Relaxed surfaces of BeZnTe2 (Pna21)

Miller indices refer to the conventional cell with roughly a = 7.2 Å, b = 8.3 Å, c = 6.8 Å. A slab's termination, or an adsorbate's site, needn't be the most stable one. Unless it was free, the lattice is the bulk crystal's, which may come from another functional.

A (010) slab with CO added as an adsorbate (8 Be, 1 C, 1 O, 16 Te and 8 Zn atoms), relaxed in r2SCAN+rVV10 with the first 16 atoms held:
34
Lattice="6.8101 0 0 0 7.1272 0 0 0 28.9233" pbc="T T F"
Te 6.078 6.53 5.718
Te 2.43 3.974 5.93
Be 0.201 4.515 6.497
Zn 3.663 6.154 6.469
Te 5.82 3.037 7.939
Zn 6.774 0.565 7.961
Be 3.34 3.041 7.984
Te 2.597 0.693 8.16
Te 2.596 4.24 10.001
Zn 6.776 4.168 10.135
Be 3.362 6.568 10.126
Te 5.822 6.62 10.191
Te 2.415 0.504 12.095
Be 6.772 0.552 12.174
Zn 3.373 2.948 12.155
Te 6 2.873 12.285
Te 6.001 6.438 14.139
Be 6.771 4.119 14.245
Te 2.413 4.065 14.331
Zn 3.373 6.511 14.272
Te 5.818 3.052 16.219
Zn 6.786 0.612 16.287
Be 3.36 2.997 16.298
Te 2.6 0.669 16.436
Te 2.589 4.243 18.267
Zn 6.76 4.118 18.44
Be 3.35 6.585 18.447
Te 5.83 6.599 18.46
Zn 3.658 2.59 19.959
Be 0.09 0.732 20.258
Te 2.498 0.38 20.535
Te 6.081 2.984 20.689
C 6.321 7.051 21.685
O 5.974 6.568 22.645

A (010) slab with CO added as an adsorbate (8 Be, 1 C, 1 O, 16 Te and 8 Zn atoms), relaxed in r2SCAN+rVV10 with the first 16 atoms held:
34
Lattice="6.8101 0 0 0 7.1272 0 0 0 28.9233" pbc="T T F"
Te 6.078 6.53 5.718
Te 2.43 3.974 5.93
Be 0.201 4.515 6.497
Zn 3.663 6.154 6.469
Te 5.82 3.037 7.939
Zn 6.774 0.565 7.961
Be 3.34 3.041 7.984
Te 2.597 0.693 8.16
Te 2.596 4.24 10.001
Zn 6.776 4.168 10.135
Be 3.362 6.568 10.126
Te 5.822 6.62 10.191
Te 2.415 0.504 12.095
Be 6.772 0.552 12.174
Zn 3.373 2.948 12.155
Te 6 2.873 12.285
Te 5.999 6.436 14.137
Be 6.771 4.115 14.25
Te 2.415 4.069 14.329
Zn 3.373 6.512 14.266
Te 5.822 3.058 16.234
Zn 6.773 0.607 16.284
Be 3.364 3.006 16.298
Te 2.591 0.684 16.414
Te 2.599 4.257 18.253
Be 3.329 6.614 18.42
Zn 6.774 4.147 18.452
Te 5.805 6.609 18.48
Be 0.174 0.946 19.933
Zn 3.518 2.773 20.204
Te 2.422 0.431 20.465
Te 6.074 2.975 20.698
C 2.774 3.771 21.951
O 2.537 4.176 22.973

A (010) slab (8 Be, 16 Te and 8 Zn atoms), relaxed in r2SCAN+rVV10 with the first 16 atoms held:
32
Lattice="6.8101 0 0 0 7.1272 0 0 0 28.9233" pbc="T T F"
Te 6.078 6.53 5.718
Te 2.43 3.974 5.93
Be 0.201 4.515 6.497
Zn 3.663 6.154 6.469
Te 5.82 3.037 7.939
Zn 6.774 0.565 7.961
Be 3.34 3.041 7.984
Te 2.597 0.693 8.16
Te 2.596 4.24 10.001
Zn 6.776 4.168 10.135
Be 3.362 6.568 10.126
Te 5.822 6.62 10.191
Te 2.415 0.504 12.095
Be 6.772 0.552 12.174
Zn 3.373 2.948 12.155
Te 6 2.873 12.285
Te 6 6.436 14.139
Be 6.772 4.116 14.249
Te 2.414 4.069 14.327
Zn 3.374 6.513 14.27
Te 5.822 3.057 16.232
Zn 6.777 0.606 16.288
Be 3.362 3.007 16.296
Te 2.597 0.68 16.423
Te 2.597 4.259 18.261
Be 3.342 6.605 18.44
Zn 6.773 4.133 18.458
Te 5.819 6.604 18.484
Be 0.2 0.952 19.929
Zn 3.661 2.595 19.955
Te 2.43 0.414 20.49
Te 6.076 2.97 20.701
